Relaxed surfaces of HfIr2Mg2Cu (P4/mmm)

Miller indices refer to the conventional cell with roughly a = 3.1 Å, c = 9.7 Å. A slab's termination, or an adsorbate's site, needn't be the most stable one. Unless it was free, the lattice is the bulk crystal's, which may come from another functional.

A (001) slab (2 Cu, 2 Hf, 4 Ir and 4 Mg atoms), relaxed in r2SCAN with the first 6 atoms held:
12
Lattice="3.1727 0 0 0 3.1727 0 0 0 32.3516" pbc="T T F"
Hf 0 0 12.219
Ir 1.586 1.586 13.829
Mg 0 0 15.414
Cu 1.586 1.586 16.938
Mg 0 0 18.462
Ir 1.586 1.586 20.046
Cu 1.586 1.586 7.635
Mg 0 0 8.992
Ir 1.586 1.586 10.597
Hf 0 0 21.651
Ir 1.586 1.586 23.28
Mg 0 0 24.823

A (001) slab (4 Cu, 4 Hf, 8 Ir and 8 Mg atoms), relaxed in r2SCAN:
24
Lattice="3.1727 0 0 0 6.3454 0 0 0 33.8757" pbc="T T F"
Cu 1.586 4.759 7.767
Mg 0 0.093 8.988
Mg 0 3.08 8.988
Ir 1.586 4.759 10.526
Ir 1.586 1.586 10.62
Hf 0 3.192 12.209
Hf 0 6.326 12.209
Ir 1.586 1.586 13.804
Ir 1.586 4.759 13.848
Mg 0 0.013 15.412
Mg 0 3.159 15.412
Cu 1.586 1.586 16.933
Cu 1.586 4.759 16.942
Mg 0 3.186 18.464
Mg 0 6.332 18.464
Ir 1.586 1.586 20.028
Ir 1.586 4.759 20.071
Hf 0 0.019 21.667
Hf 0 3.153 21.667
Ir 1.586 1.586 23.35
Ir 1.586 4.759 23.256
Mg 0 3.265 24.888
Mg 0 6.253 24.888
Cu 1.586 1.586 26.109

A (103) slab (5 Cu, 5 Hf, 10 Ir and 10 Mg atoms), relaxed in r2SCAN:
30
Lattice="3.1727 0 0 0 13.404 0 0 0 24.0051" pbc="T T F"
Mg 0 0.011 7.267
Mg 0 4.618 7.394
Hf 0 9.176 7.538
Ir 1.586 6.928 7.578
Cu 1.586 2.333 7.831
Ir 1.586 11.274 7.801
Cu 1.586 0.003 9.625
Ir 1.586 4.375 9.723
Hf 0 6.705 9.69
Mg 0 2.144 9.839
Ir 1.586 8.985 9.833
Mg 0 11.192 9.888
Mg 0 13.324 11.943
Ir 1.586 2.139 12.03
Hf 0 4.392 12.003
Ir 1.586 6.645 11.975
Cu 1.586 11.094 12.003
Mg 0 8.865 12.062
Mg 0 10.996 14.117
Mg 0 6.641 14.166
Ir 1.586 13.204 14.172
Hf 0 2.079 14.315
Ir 1.586 4.41 14.282
Cu 1.586 8.781 14.38
Cu 1.586 6.452 16.174
Ir 1.586 10.915 16.204
Ir 1.586 1.856 16.427
Hf 0 13.013 16.467
Mg 0 4.167 16.611
Mg 0 8.773 16.739
